Relaxed crystal structures

AgSn3Te4 (Pm-3m), relaxed in r2SCAN:
{"group": "Pm-3m", "cell": {"a": 6.222}, "sites": [["Ag", "1a", 0, 0, 0], ["Sn", "3c", 0, 0.5, 0.5], ["Te", "1b", 0.5, 0.5, 0.5], ["Te", "3d", 0.5, 0, 0]]}

Pt3AgSn4 (P63/mmc), relaxed in r2SCAN:
{"group": "P6_3/mmc", "cell": {"a": 8.4, "c": 5.481}, "sites": [["Ag", "2a", 0, 0, 0], ["Pt", "6g", 0.5, 0, 0], ["Sn", "6h", 0.174, 0.348, 0.25], ["Sn", "2d", "1/3", "2/3", 0.75]]}

Pt6Ag2Sn8H (Amm2), no spin, relaxed in r2SCAN:
{"group": "Amm2", "cell": {"a": 5.494, "b": 8.428, "c": 14.727}, "sites": [["Pt", "4c", 0.2504, 0, 0], ["Pt", "8f", 0.2502, 0.2496, 0.2482], ["Ag", "4c", 0.256, 0, 0.5022], ["Sn", "2a", 0, 0, 0.1651], ["Sn", "2a", 0, 0, 0.6727], ["Sn", "2b", 0.5, 0, 0.3233], ["Sn", "2b", 0.5, 0, 0.832], ["Sn", "4d", 0, 0.2268, 0.9065], ["Sn", "4e", 0.5, 0.2368, 0.0873], ["H", "2a", 0, 0, 0.4224]]}

Pt3AgSn4 (P63/mmc), relaxed in BEEF-vdW:
{"group": "P6_3/mmc", "cell": {"a": 8.56, "c": 5.593}, "sites": [["Ag", "2a", 0, 0, 0], ["Pt", "6g", 0.5, 0, 0], ["Sn", "6h", 0.1748, 0.3496, 0.25], ["Sn", "2d", "1/3", "2/3", 0.75]]}

Pt3AgSn6 (P-3m1), relaxed in r2SCAN:
{"group": "P-3m1", "cell": {"a": 4.459, "c": 13.125}, "sites": [["Ag", "1a", 0, 0, 0], ["Pt", "1b", 0, 0, 0.5], ["Pt", "2d", "1/3", "2/3", 0.2161], ["Sn", "2c", 0, 0, 0.2789], ["Sn", "2d", "1/3", "2/3", 0.8809], ["Sn", "2d", "1/3", "2/3", 0.4248]]}

Pt3CuSn6 (P-3m1), no spin, relaxed in r2SCAN:
{"group": "P-3m1", "cell": {"a": 4.444, "c": 12.636}, "sites": [["Cu", "1a", 0, 0, 0], ["Pt", "1b", 0, 0, 0.5], ["Pt", "2d", "1/3", "2/3", 0.2021], ["Sn", "2c", 0, 0, 0.2706], ["Sn", "2d", "1/3", "2/3", 0.9038], ["Sn", "2d", "1/3", "2/3", 0.4202]]}

Pt3AgSn4 (P-3m1), relaxed in r2SCAN:
{"group": "P-3m1", "cell": {"a": 4.175, "c": 11.115}, "sites": [["Ag", "1a", 0, 0, 0], ["Pt", "2c", 0, 0, 0.2529], ["Pt", "1b", 0, 0, 0.5], ["Sn", "2d", "1/3", "2/3", 0.1417], ["Sn", "2d", "1/3", "2/3", 0.6211]]}

Pt6Ag2Sn8H (P-1), no spin, relaxed in r2SCAN:
{"group": "P-1", "cell": {"a": 8.389, "b": 4.172, "c": 11.187, "alpha": 90.42, "beta": 89.86, "gamma": 119.84}, "sites": [["H", "1a", 0, 0, 0], ["Ag", "2i", 0.2616, -0.0156, -0.0004], ["Pt", "2i", 0.249, -0.013, 0.2543], ["Pt", "2i", 0.7478, -0.0087, 0.2542], ["Pt", "2i", 0.2502, -0.0026, 0.5007], ["Sn", "2i", 0.4165, 0.6476, 0.1452], ["Sn", "2i", 0.917, 0.6656, 0.1494], ["Sn", "2i", 0.4194, 0.6705, 0.6202], ["Sn", "2i", 0.9173, 0.6742, 0.6191]]}

Pt3AgSn6 (I4/mmm), relaxed in r2SCAN:
{"group": "I4/mmm", "cell": {"a": 9.319, "c": 9.985}, "sites": [["Pt", "4e", 0, 0, 0.345], ["Pt", "8i", 0.329, 0, 0], ["Ag", "4d", 0, 0.5, 0.25], ["Sn", "8j", 0.2412, 0.5, 0], ["Sn", "16m", 0.1655, 0.1655, 0.166]]}

Pd3AgSn4 (P63/mmc), relaxed in r2SCAN:
{"group": "P6_3/mmc", "cell": {"a": 8.246, "c": 5.652}, "sites": [["Ag", "2a", 0, 0, 0], ["Pd", "6g", 0.5, 0, 0], ["Sn", "6h", 0.1752, 0.3504, 0.25], ["Sn", "2d", "1/3", "2/3", 0.75]]}

SrSn5As4 (P2/m), relaxed in r2SCAN:
{"group": "P2/m", "cell": {"a": 7.251, "b": 4.225, "c": 9.117, "beta": 104.93}, "sites": [["Sr", "1a", 0, 0, 0], ["Sn", "1e", 0.5, 0.5, 0], ["As", "2m", 0.4147, 0, 0.2094], ["As", "2n", 0.8973, 0.5, 0.2183], ["Sn", "2m", 0.7915, 0, 0.3768], ["Sn", "2n", 0.2908, 0.5, 0.3652]]}

SrSn4As5 (I4/m), relaxed in r2SCAN:
{"group": "I4/m", "cell": {"a": 9.185, "c": 5.922}, "sites": [["Sr", "2a", 0, 0, 0], ["Sn", "8h", 0.204, 0.3983, 0], ["As", "2b", 0, 0, 0.5], ["As", "8h", 0.3211, 0.1051, 0]]}

Pt4AgSn5 (Cmcm), relaxed in r2SCAN:
{"group": "Cmcm", "cell": {"a": 20.984, "b": 7.233, "c": 5.486}, "sites": [["Ag", "4a", 0, 0, 0], ["Pt", "8e", 0.2019, 0, 0], ["Pt", "8e", 0.3983, 0, 0], ["Sn", "4c", 0, 0.3522, 0.25], ["Sn", "8g", 0.1998, 0.3318, 0.25], ["Sn", "8g", 0.3947, 0.3278, 0.25]]}

Pt3AgSn4 (Cmce), relaxed in r2SCAN:
{"group": "Cmce", "cell": {"a": 8.333, "b": 14.578, "c": 5.482}, "sites": [["Ag", "4a", 0, 0, 0], ["Pt", "4b", 0.5, 0, 0], ["Pt", "8c", 0.25, 0.25, 0], ["Sn", "8f", 0, 0.169, 0.2601], ["Sn", "8e", 0.25, 0.4123, 0.25]]}

Pt3AgSn4 (P-3m1), relaxed in r2SCAN:
{"group": "P-3m1", "cell": {"a": 4.223, "c": 21.858}, "sites": [["Ag", "2d", "1/3", "2/3", 0.0317], ["Pt", "2d", "1/3", "2/3", 0.1602], ["Pt", "2d", "1/3", "2/3", 0.2846], ["Pt", "2d", "1/3", "2/3", 0.4109], ["Sn", "2c", 0, 0, 0.1017], ["Sn", "2d", "1/3", "2/3", 0.7791], ["Sn", "2c", 0, 0, 0.3427], ["Sn", "2d", "1/3", "2/3", 0.5426]]}
